Relaxed structures: Cmcm NiB(010) on Fm-3m Cu(111)

7 cells of NiB(010) on 11 of Cu(111), with [102] along [2-31]; the film is strained by +4.5% and −3.6% in the plane and +0.4% along its normal. The learned potential PET-MAD placed the film on the substrate, for up to three pairs of terminations. DFT then relaxed up to 6 Å on each side of the interface, with the rest of the substrate held and the rest of the film rigid, and the same atoms of each slab alone.

The interface (42 B, 66 Cu and 42 Ni atoms), relaxed in r2SCAN+rVV10:
150
Lattice="-1.262 6.5574 0 -8.8338 -2.1858 0 0 0 34.56" pbc="T T F"
Cu -7.571 -1.462 6.572
Cu -8.833 0.724 6.572
Cu -6.309 0.724 6.572
Cu -3.785 0.724 6.572
Cu -1.261 0.724 6.572
Cu -7.571 2.909 6.572
Cu -5.047 2.909 6.572
Cu -2.523 2.909 6.572
Cu -6.309 5.095 6.572
Cu -3.785 5.095 6.572
Cu -1.261 5.095 6.572
Cu -8.834 -0.734 8.599
Cu -6.31 -0.734 8.599
Cu -3.786 -0.734 8.599
Cu -7.572 1.452 8.599
Cu -5.048 1.452 8.599
Cu -2.524 1.452 8.599
Cu -8.834 3.638 8.599
Cu -6.31 3.638 8.599
Cu -3.786 3.638 8.599
Cu -1.262 3.638 8.599
Cu -2.524 5.824 8.599
Cu -8.829 -2.184 10.632
Cu -7.567 0.002 10.632
Cu -5.043 0.002 10.632
Cu -2.519 0.002 10.632
Cu -8.829 2.188 10.632
Cu -6.305 2.188 10.632
Cu -3.781 2.188 10.632
Cu -1.257 2.188 10.632
Cu -7.567 4.374 10.632
Cu -5.043 4.374 10.632
Cu -2.519 4.374 10.632
Cu -1.271 0.757 12.642
Cu -1.252 5.124 12.641
Cu -7.542 -1.474 12.687
Cu -8.809 0.732 12.657
Cu -6.319 0.709 12.741
Cu -3.811 0.717 12.678
Cu -7.563 2.892 12.726
Cu -5.066 2.901 12.691
Cu -2.549 2.928 12.656
Cu -6.319 5.087 12.723
Cu -3.813 5.098 12.669
Cu -8.782 -0.75 14.649
Cu -1.24 3.662 14.594
Cu -2.537 5.868 14.606
Cu -2.578 1.474 14.672
Cu -3.839 3.632 14.736
Cu -3.794 -0.732 14.775
Cu -5.046 1.461 14.771
Cu -8.808 3.593 14.774
Cu -6.298 3.637 14.802
Cu -6.301 -0.754 14.861
Cu -7.587 1.41 14.875
Cu -1.218 2.217 16.49
Cu -2.467 4.416 16.508
Cu -0.031 0.007 16.653
Cu -2.41 0.057 16.709
Cu -4.99 0.124 16.836
Cu -6.272 2.173 16.801
Cu -7.563 4.23 16.875
Cu -7.573 -0.152 17.03
Cu -8.934 2.124 16.993
Cu -3.629 2.31 17.004
Cu -4.991 4.544 16.988
Ni -5.71 -1.042 18.835
Ni -3.413 0.5 18.818
Ni -0.979 2.048 18.791
Ni -5.192 2.978 18.846
Ni -9.267 3.949 18.814
Ni -2.894 4.588 18.787
Ni -7.473 1.477 18.855
B -9.572 1.924 19.23
B -3.111 2.527 19.238
B -7.761 -0.565 19.257
B -1.299 0.037 19.256
B -5.444 0.97 19.267
B -7.232 3.491 19.261
B -4.926 5.019 19.255
B -1.661 5.344 20.239
B -4.546 -0.276 20.309
B -8.686 0.673 20.282
B -2.192 1.291 20.251
B -6.337 2.232 20.325
B -4.001 3.78 20.291
B -8.137 4.731 20.305
Ni -1.925 3.32 20.836
Ni -8.952 -1.364 20.857
Ni -6.614 0.2 20.895
Ni -4.264 1.755 20.886
Ni -8.418 2.7 20.88
Ni -6.07 4.256 20.894
Ni -3.734 5.814 20.863
Ni -4.535 -0.271 22.373
Ni -8.695 0.666 22.363
Ni -2.188 1.291 22.354
Ni -6.342 2.228 22.378
Ni -3.989 3.788 22.367
Ni -8.151 4.726 22.372
Ni -1.659 5.348 22.352
B -8.959 -1.366 22.945
B -1.925 3.32 22.94
B -3.726 5.819 22.947
B -6.615 0.197 22.957
B -4.264 1.759 22.953
B -8.421 2.696 22.951
B -6.071 4.258 22.958
B -5.711 -1.051 23.947
B -3.368 0.51 23.947
B -7.514 1.447 23.947
B -1.024 2.072 23.947
B -5.17 3.009 23.947
B -9.317 3.945 23.947
B -2.827 4.57 23.947
Ni -7.787 -0.581 24.515
Ni -1.297 0.044 24.515
Ni -5.444 0.981 24.515
Ni -9.59 1.917 24.515
Ni -3.1 2.542 24.515
Ni -7.247 3.479 24.515
Ni -4.903 5.04 24.515
Ni -5.713 -1.049 26.004
Ni -3.37 0.512 26.004
Ni -7.516 1.449 26.004
Ni -1.026 2.074 26.004
Ni -5.172 3.01 26.004
Ni -9.319 3.947 26.004
Ni -2.829 4.572 26.004
B -7.785 -0.581 26.618
B -1.295 0.044 26.618
B -5.441 0.98 26.618
B -9.588 1.917 26.618
B -3.098 2.542 26.618
B -7.244 3.478 26.618
B -4.901 5.04 26.618
B -4.54 -0.269 27.634
B -8.687 0.668 27.634
B -2.197 1.292 27.634
B -6.343 2.229 27.634
B -3.999 3.79 27.634
B -8.146 4.727 27.634
B -1.656 5.352 27.634
Ni -8.956 -1.361 28.056
Ni -6.613 0.201 28.056
Ni -4.269 1.762 28.056
Ni -8.416 2.699 28.056
Ni -1.925 3.323 28.056
Ni -6.072 4.26 28.056
Ni -3.728 5.821 28.056

The strained slab of Cmcm NiB(010) alone (42 B and 42 Ni atoms), relaxed in r2SCAN+rVV10:
84
Lattice="-1.262 6.5574 0 -8.8338 -2.1858 0 0 0 22.4" pbc="T T F"
Ni -5.712 -1.049 6.603
Ni -3.369 0.512 6.603
Ni -7.515 1.449 6.603
Ni -1.025 2.073 6.603
Ni -5.172 3.01 6.603
Ni -9.318 3.947 6.603
Ni -2.828 4.571 6.603
B -7.785 -0.581 6.988
B -1.295 0.044 6.988
B -5.442 0.981 6.988
B -9.588 1.917 6.988
B -3.098 2.542 6.988
B -7.244 3.479 6.988
B -4.901 5.04 6.988
B -4.54 -0.269 8.017
B -8.687 0.668 8.017
B -2.197 1.293 8.017
B -6.343 2.229 8.017
B -4 3.791 8.017
B -8.146 4.728 8.017
B -1.656 5.352 8.017
Ni -8.957 -1.362 8.636
Ni -6.613 0.2 8.636
Ni -4.269 1.761 8.636
Ni -8.416 2.698 8.636
Ni -1.926 3.322 8.636
Ni -6.072 4.259 8.636
Ni -3.728 5.82 8.636
Ni -4.54 -0.269 10.119
Ni -8.686 0.668 10.119
Ni -2.196 1.293 10.119
Ni -6.343 2.23 10.119
Ni -3.999 3.791 10.119
Ni -8.145 4.728 10.119
Ni -1.655 5.352 10.119
B -8.957 -1.361 10.693
B -6.614 0.2 10.693
B -4.27 1.761 10.693
B -8.417 2.698 10.693
B -1.927 3.322 10.693
B -6.073 4.259 10.693
B -3.729 5.82 10.693
B -5.712 -1.049 11.694
B -3.368 0.513 11.694
B -7.515 1.449 11.694
B -1.025 2.074 11.694
B -5.171 3.01 11.694
B -9.317 3.947 11.694
B -2.827 4.572 11.694
Ni -7.788 -0.579 12.262
Ni -1.298 0.046 12.262
Ni -5.444 0.983 12.262
Ni -9.591 1.919 12.262
Ni -3.101 2.544 12.262
Ni -7.247 3.481 12.262
Ni -4.904 5.042 12.262
Ni -5.714 -1.047 13.751
Ni -3.37 0.514 13.751
Ni -7.517 1.451 13.751
Ni -1.027 2.076 13.751
Ni -5.173 3.012 13.751
Ni -9.32 3.949 13.751
Ni -2.829 4.574 13.751
B -7.786 -0.579 14.365
B -1.296 0.046 14.365
B -5.442 0.982 14.365
B -9.588 1.919 14.365
B -3.098 2.544 14.365
B -7.245 3.48 14.365
B -4.901 5.042 14.365
B -4.541 -0.267 15.382
B -8.688 0.67 15.382
B -2.197 1.294 15.382
B -6.344 2.231 15.382
B -4 3.792 15.382
B -8.147 4.729 15.382
B -1.656 5.354 15.382
Ni -8.957 -1.359 15.804
Ni -6.613 0.203 15.804
Ni -4.27 1.764 15.804
Ni -8.416 2.701 15.804
Ni -1.926 3.325 15.804
Ni -6.073 4.262 15.804
Ni -3.729 5.823 15.804
